Relaxed structures: Pm-3m ZrRh3(111) on P4/mmm CoPt(101)

1 cell of ZrRh3(111) on 2 of CoPt(101), with [1-10] along [1-1-1]; the film is strained by −3.6% and −4.8% in the plane and +2.6% along its normal. The learned potential PET-MAD placed the film on the substrate, for up to three pairs of terminations. DFT then relaxed up to 6 Å on each side of the interface, with the rest of the substrate held and the rest of the film rigid, and the same atoms of each slab alone.

The interface (12 Co, 12 Pt, 18 Rh and 6 Zr atoms), relaxed in r2SCAN+rVV10:
48
Lattice="2.6719 4.573 0 -2.6719 4.573 0 0 0 38.4" pbc="T T F"
Co 0 1.34 6.902
Pt -1.336 3.627 6.902
Pt 1.336 3.627 6.902
Co 0 5.913 6.902
Co 0 2.901 9.071
Pt -1.336 5.188 9.071
Pt 1.336 5.188 9.071
Co 0 7.474 9.071
Co 0 4.463 11.239
Pt -1.336 6.749 11.239
Pt 1.336 6.749 11.239
Co 0 9.036 11.239
Co -0.001 1.452 13.409
Pt -1.335 3.743 13.398
Pt 1.334 3.741 13.399
Co 0 6.035 13.415
Co -0.001 7.569 15.528
Co -0.002 3.011 15.579
Pt -1.337 5.296 15.57
Pt 1.335 5.295 15.571
Pt -1.345 2.319 17.719
Pt 1.341 2.32 17.719
Co -0.002 9.121 17.704
Co -0.003 4.555 17.784
Rh -1.326 3.878 19.933
Rh 1.32 3.878 19.934
Rh -0.003 6.131 19.989
Zr -0.003 1.569 20.096
Rh -0.003 3.112 22.326
Rh -1.332 5.389 22.322
Rh 1.326 5.389 22.322
Zr -0.003 7.683 22.296
Rh -0.003 0.065 24.628
Rh -1.342 2.354 24.627
Rh 1.336 2.354 24.627
Zr -0.003 4.637 24.65
Zr -0.003 1.602 26.947
Rh -1.34 3.889 26.947
Rh 1.333 3.888 26.947
Rh -0.003 6.175 26.948
Rh -0.003 3.136 29.249
Rh -1.338 5.421 29.248
Rh 1.331 5.422 29.248
Zr -0.004 7.71 29.251
Rh -0.001 0.093 31.527
Rh -1.342 2.387 31.531
Rh 1.341 2.387 31.531
Zr 0 4.669 31.525

The strained slab of Pm-3m ZrRh3(111) alone (18 Rh and 6 Zr atoms), relaxed in r2SCAN+rVV10:
24
Lattice="2.6719 4.573 0 -2.6719 4.573 0 0 0 25.6" pbc="T T F"
Rh -1.342 3.841 7.046
Rh 1.338 3.841 7.045
Rh -0.002 6.135 7.027
Zr -0.002 1.561 7.063
Rh -0.003 3.092 9.342
Rh -1.341 5.382 9.326
Rh 1.336 5.382 9.326
Zr -0.003 7.663 9.324
Rh -0.003 0.049 11.635
Rh -1.34 2.337 11.636
Rh 1.334 2.336 11.636
Zr -0.003 4.621 11.668
Zr -0.003 1.585 13.956
Rh -1.34 3.872 13.957
Rh 1.333 3.871 13.956
Rh -0.003 6.158 13.957
Rh -0.003 3.118 16.258
Rh -1.338 5.404 16.257
Rh 1.331 5.405 16.258
Zr -0.004 7.693 16.26
Rh 0 0.075 18.536
Rh -1.342 2.37 18.54
Rh 1.341 2.369 18.541
Zr 0 4.652 18.534
